Relaxed crystal structures

Li16Ni4SiO4(PO4)7 (P1), relaxed in r2SCAN+U:
{"group": "P1", "cell": {"a": 8.04, "b": 10.198, "c": 8.175, "alpha": 89.7, "beta": 106.34, "gamma": 89.87}, "sites": [["Li", "1a", 0.0174, 0.0759, 0.2639], ["Li", "1a", 0.9829, 0.9225, 0.7346], ["Li", "1a", 0.973, 0.5752, 0.2276], ["Li", "1a", 0.0175, 0.4252, 0.7698], ["Li", "1a", 0.0953, 0.1622, 0.5938], ["Li", "1a", 0.9019, 0.8361, 0.401], ["Li", "1a", 0.9021, 0.6625, 0.9095], ["Li", "1a", 0.0906, 0.3382, 0.0907], ["Li", "1a", 0.1623, 0.6596, 0.6678], ["Li", "1a", 0.8385, 0.3388, 0.3381], ["Li", "1a", 0.8416, 0.1614, 0.8375], ["Li", "1a", 0.1481, 0.835, 0.1553], ["Li", "1a", 0.3452, 0.1578, 0.3468], ["Li", "1a", 0.6568, 0.8429, 0.6527], ["Li", "1a", 0.6425, 0.6605, 0.1444], ["Li", "1a", 0.3371, 0.3416, 0.855], ["Ni", "1a", 0.395, 0.6527, 0.3965], ["Ni", "1a", 0.6063, 0.3456, 0.6153], ["Ni", "1a", 0.6034, 0.1488, 0.1067], ["Ni", "1a", 0.394, 0.8512, 0.8966], ["P", "1a", 0.2082, 0.0908, 0.9745], ["P", "1a", 0.7868, 0.9108, 0.0242], ["P", "1a", 0.7844, 0.5901, 0.5225], ["P", "1a", 0.2116, 0.4058, 0.471], ["Si", "1a", 0.2627, 0.588, 0.0356], ["P", "1a", 0.7127, 0.4121, 0.9598], ["P", "1a", 0.724, 0.0867, 0.4627], ["P", "1a", 0.2752, 0.9081, 0.5337], ["O", "1a", 0.0597, 0.103, 0.8072], ["O", "1a", 0.9365, 0.9012, 0.1901], ["O", "1a", 0.9326, 0.605, 0.6878], ["O", "1a", 0.0602, 0.3964, 0.3074], ["O", "1a", 0.1139, 0.6557, 0.1059], ["O", "1a", 0.8519, 0.3494, 0.8854], ["O", "1a", 0.8669, 0.151, 0.3952], ["O", "1a", 0.1286, 0.8445, 0.5941], ["O", "1a", 0.1556, 0.1542, 0.123], ["O", "1a", 0.838, 0.8477, 0.8746], ["O", "1a", 0.8327, 0.652, 0.3709], ["O", "1a", 0.1572, 0.3499, 0.6226], ["O", "1a", 0.2231, 0.0475, 0.4698], ["O", "1a", 0.7789, 0.947, 0.525], ["O", "1a", 0.7665, 0.5507, 0.0229], ["O", "1a", 0.2117, 0.4411, 0.9721], ["O", "1a", 0.2547, 0.5555, 0.5032], ["O", "1a", 0.7441, 0.443, 0.4893], ["O", "1a", 0.7464, 0.0581, 0.9836], ["O", "1a", 0.2437, 0.9429, 0.0126], ["O", "1a", 0.3116, 0.6747, 0.8896], ["O", "1a", 0.6901, 0.3281, 0.1093], ["O", "1a", 0.6951, 0.1679, 0.6102], ["O", "1a", 0.307, 0.826, 0.3843], ["O", "1a", 0.3695, 0.1584, 0.9456], ["O", "1a", 0.6284, 0.8409, 0.0556], ["O", "1a", 0.6227, 0.6629, 0.5506], ["O", "1a", 0.3716, 0.3338, 0.4477], ["O", "1a", 0.4392, 0.5945, 0.2051], ["O", "1a", 0.5409, 0.4105, 0.8145], ["O", "1a", 0.5531, 0.0889, 0.316], ["O", "1a", 0.4442, 0.9024, 0.6805]]}

Li16Ni4CrO4(PO4)7 (P1), relaxed in r2SCAN+U:
{"group": "P1", "cell": {"a": 8.075, "b": 10.195, "c": 8.206, "alpha": 89.56, "beta": 106.63, "gamma": 90.07}, "sites": [["Li", "1a", 0.0174, 0.0759, 0.2639], ["Li", "1a", 0.9798, 0.9236, 0.733], ["Li", "1a", 0.9774, 0.5743, 0.2296], ["Li", "1a", 0.0108, 0.4189, 0.7515], ["Li", "1a", 0.0918, 0.1613, 0.5899], ["Li", "1a", 0.9005, 0.8398, 0.4012], ["Li", "1a", 0.8988, 0.6608, 0.8985], ["Li", "1a", 0.085, 0.333, 0.0881], ["Li", "1a", 0.1588, 0.6626, 0.6487], ["Li", "1a", 0.8413, 0.3382, 0.3346], ["Li", "1a", 0.8379, 0.1614, 0.8333], ["Li", "1a", 0.1488, 0.8382, 0.1583], ["Li", "1a", 0.344, 0.1589, 0.3473], ["Li", "1a", 0.6508, 0.8396, 0.647], ["Li", "1a", 0.6547, 0.6577, 0.1438], ["Li", "1a", 0.3421, 0.3294, 0.8379], ["Ni", "1a", 0.3962, 0.6543, 0.3843], ["Ni", "1a", 0.604, 0.3525, 0.6022], ["Ni", "1a", 0.6054, 0.1472, 0.1069], ["Ni", "1a", 0.3953, 0.8602, 0.8931], ["P", "1a", 0.2066, 0.0895, 0.9731], ["P", "1a", 0.786, 0.9096, 0.0208], ["P", "1a", 0.7905, 0.5916, 0.5206], ["P", "1a", 0.2113, 0.4076, 0.4664], ["Cr", "1a", 0.2767, 0.5826, 0.0277], ["P", "1a", 0.7187, 0.409, 0.9579], ["P", "1a", 0.7207, 0.0888, 0.461], ["P", "1a", 0.2714, 0.9118, 0.5321], ["O", "1a", 0.0583, 0.1049, 0.8067], ["O", "1a", 0.935, 0.9002, 0.1871], ["O", "1a", 0.9411, 0.604, 0.6857], ["O", "1a", 0.0602, 0.3956, 0.3018], ["O", "1a", 0.1189, 0.6552, 0.0975], ["O", "1a", 0.8614, 0.348, 0.8893], ["O", "1a", 0.8632, 0.1504, 0.3913], ["O", "1a", 0.1257, 0.8505, 0.5963], ["O", "1a", 0.1571, 0.1522, 0.1224], ["O", "1a", 0.8369, 0.8465, 0.8724], ["O", "1a", 0.8405, 0.6539, 0.3699], ["O", "1a", 0.1583, 0.3459, 0.616], ["O", "1a", 0.2206, 0.0526, 0.4715], ["O", "1a", 0.7746, 0.9495, 0.5255], ["O", "1a", 0.7713, 0.5487, 0.019], ["O", "1a", 0.2163, 0.4296, 0.9633], ["O", "1a", 0.2509, 0.5555, 0.4998], ["O", "1a", 0.7559, 0.4428, 0.4877], ["O", "1a", 0.7446, 0.0569, 0.9803], ["O", "1a", 0.2381, 0.9405, 0.0082], ["O", "1a", 0.314, 0.6806, 0.8758], ["O", "1a", 0.6943, 0.3257, 0.1066], ["O", "1a", 0.6937, 0.1731, 0.6061], ["O", "1a", 0.2983, 0.8302, 0.3847], ["O", "1a", 0.3702, 0.1536, 0.9451], ["O", "1a", 0.6278, 0.8389, 0.0512], ["O", "1a", 0.6305, 0.6605, 0.5489], ["O", "1a", 0.3706, 0.3361, 0.4414], ["O", "1a", 0.4607, 0.5793, 0.1953], ["O", "1a", 0.5479, 0.4046, 0.8113], ["O", "1a", 0.5502, 0.0904, 0.314], ["O", "1a", 0.442, 0.9053, 0.6786]]}

Li15CuNi4(PO4)8 (P1), relaxed in r2SCAN+U:
{"group": "P1", "cell": {"a": 8.046, "b": 10.174, "c": 8.211, "alpha": 90.73, "beta": 106.3, "gamma": 89.9}, "sites": [["Li", "1a", 0.0174, 0.0759, 0.2639], ["Li", "1a", 0.975, 0.9258, 0.7282], ["Li", "1a", 0.9824, 0.5757, 0.2415], ["Li", "1a", 0.0187, 0.4254, 0.7691], ["Li", "1a", 0.0923, 0.1658, 0.5949], ["Li", "1a", 0.8936, 0.8408, 0.3959], ["Li", "1a", 0.9029, 0.6606, 0.9088], ["Li", "1a", 0.0891, 0.3306, 0.0982], ["Cu", "1a", 0.1746, 0.6896, 0.6907], ["Li", "1a", 0.8419, 0.3377, 0.3424], ["Li", "1a", 0.8429, 0.1611, 0.8388], ["Li", "1a", 0.1645, 0.8405, 0.1593], ["Li", "1a", 0.3437, 0.1644, 0.3469], ["Li", "1a", 0.6454, 0.8464, 0.6485], ["Li", "1a", 0.6491, 0.6546, 0.152], ["Li", "1a", 0.3443, 0.3371, 0.8523], ["Ni", "1a", 0.3938, 0.656, 0.3972], ["Ni", "1a", 0.6049, 0.354, 0.6113], ["Ni", "1a", 0.6044, 0.1465, 0.1061], ["Ni", "1a", 0.3985, 0.8347, 0.89], ["P", "1a", 0.2125, 0.0876, 0.9712], ["P", "1a", 0.7907, 0.9077, 0.0234], ["P", "1a", 0.7864, 0.5925, 0.5276], ["P", "1a", 0.2115, 0.4109, 0.4792], ["P", "1a", 0.2826, 0.5742, 0.053], ["P", "1a", 0.7245, 0.4086, 0.9688], ["P", "1a", 0.7206, 0.0917, 0.4643], ["P", "1a", 0.273, 0.9212, 0.5325], ["O", "1a", 0.062, 0.1017, 0.8073], ["O", "1a", 0.9424, 0.8954, 0.1865], ["O", "1a", 0.9361, 0.6037, 0.6941], ["O", "1a", 0.0617, 0.3964, 0.3142], ["O", "1a", 0.1403, 0.6489, 0.1106], ["O", "1a", 0.8675, 0.3473, 0.8988], ["O", "1a", 0.8677, 0.1506, 0.3995], ["O", "1a", 0.1152, 0.859, 0.5794], ["O", "1a", 0.1594, 0.147, 0.1229], ["O", "1a", 0.8374, 0.8444, 0.8709], ["O", "1a", 0.8356, 0.6548, 0.378], ["O", "1a", 0.1594, 0.3511, 0.6291], ["O", "1a", 0.2214, 0.0603, 0.4712], ["O", "1a", 0.7676, 0.9506, 0.5234], ["O", "1a", 0.7786, 0.549, 0.0323], ["O", "1a", 0.2187, 0.438, 0.9842], ["O", "1a", 0.2497, 0.5601, 0.5128], ["O", "1a", 0.75, 0.4441, 0.4906], ["O", "1a", 0.7545, 0.056, 0.9888], ["O", "1a", 0.2518, 0.9391, 0.001], ["O", "1a", 0.333, 0.6509, 0.9121], ["O", "1a", 0.6986, 0.3254, 0.1151], ["O", "1a", 0.6949, 0.1748, 0.6132], ["O", "1a", 0.3129, 0.838, 0.39], ["O", "1a", 0.3715, 0.1608, 0.947], ["O", "1a", 0.632, 0.8385, 0.0554], ["O", "1a", 0.6272, 0.6627, 0.5592], ["O", "1a", 0.3713, 0.3399, 0.4523], ["O", "1a", 0.4493, 0.5719, 0.2026], ["O", "1a", 0.5533, 0.4053, 0.8235], ["O", "1a", 0.5517, 0.0979, 0.3166], ["O", "1a", 0.4345, 0.919, 0.6881]]}

Li16Ni4MoO4(PO4)7 (P1), relaxed in r2SCAN+U:
{"group": "P1", "cell": {"a": 8.043, "b": 10.25, "c": 8.214, "alpha": 89.82, "beta": 106.81, "gamma": 89.76}, "sites": [["Li", "1a", 0.0174, 0.0759, 0.2639], ["Li", "1a", 0.985, 0.9249, 0.7385], ["Li", "1a", 0.9875, 0.5752, 0.238], ["Li", "1a", 0.0018, 0.4123, 0.7435], ["Li", "1a", 0.0895, 0.1601, 0.5867], ["Li", "1a", 0.9039, 0.8414, 0.4059], ["Li", "1a", 0.8997, 0.6647, 0.9081], ["Li", "1a", 0.075, 0.3285, 0.085], ["Li", "1a", 0.1584, 0.6698, 0.6399], ["Li", "1a", 0.8419, 0.3416, 0.3402], ["Li", "1a", 0.8345, 0.1598, 0.8347], ["Li", "1a", 0.1531, 0.837, 0.1624], ["Li", "1a", 0.3444, 0.162, 0.3488], ["Li", "1a", 0.6528, 0.8417, 0.6503], ["Li", "1a", 0.6664, 0.664, 0.157], ["Li", "1a", 0.3359, 0.3179, 0.8328], ["Ni", "1a", 0.3985, 0.6526, 0.388], ["Ni", "1a", 0.6097, 0.3531, 0.618], ["Ni", "1a", 0.6093, 0.1502, 0.1155], ["Ni", "1a", 0.3997, 0.8705, 0.8946], ["P", "1a", 0.2056, 0.0895, 0.9742], ["P", "1a", 0.7894, 0.912, 0.0264], ["P", "1a", 0.7971, 0.593, 0.5331], ["P", "1a", 0.2135, 0.4073, 0.4664], ["Mo", "1a", 0.2822, 0.577, 0.0106], ["P", "1a", 0.7112, 0.4137, 0.9616], ["P", "1a", 0.7193, 0.0884, 0.4628], ["P", "1a", 0.275, 0.9149, 0.5321], ["O", "1a", 0.0583, 0.1093, 0.8069], ["O", "1a", 0.9391, 0.9001, 0.1925], ["O", "1a", 0.9497, 0.6064, 0.6985], ["O", "1a", 0.0629, 0.3937, 0.3006], ["O", "1a", 0.1228, 0.656, 0.1047], ["O", "1a", 0.8433, 0.349, 0.8797], ["O", "1a", 0.8589, 0.1514, 0.3899], ["O", "1a", 0.1275, 0.8558, 0.595], ["O", "1a", 0.157, 0.1524, 0.1235], ["O", "1a", 0.8386, 0.8503, 0.8763], ["O", "1a", 0.8494, 0.6531, 0.3829], ["O", "1a", 0.1583, 0.3433, 0.6125], ["O", "1a", 0.2216, 0.0542, 0.4684], ["O", "1a", 0.7775, 0.951, 0.5288], ["O", "1a", 0.7737, 0.5501, 0.0254], ["O", "1a", 0.2059, 0.4133, 0.9571], ["O", "1a", 0.2473, 0.5552, 0.4995], ["O", "1a", 0.7642, 0.444, 0.5044], ["O", "1a", 0.7498, 0.0594, 0.9897], ["O", "1a", 0.2306, 0.9403, 0.0048], ["O", "1a", 0.3263, 0.69, 0.8599], ["O", "1a", 0.6933, 0.3291, 0.1105], ["O", "1a", 0.6922, 0.1731, 0.6073], ["O", "1a", 0.3049, 0.8304, 0.3885], ["O", "1a", 0.3738, 0.1477, 0.9485], ["O", "1a", 0.6306, 0.8425, 0.056], ["O", "1a", 0.6355, 0.662, 0.5584], ["O", "1a", 0.3779, 0.3394, 0.4458], ["O", "1a", 0.4747, 0.5851, 0.2014], ["O", "1a", 0.5351, 0.4147, 0.8197], ["O", "1a", 0.5477, 0.0873, 0.3158], ["O", "1a", 0.4456, 0.9128, 0.6798]]}
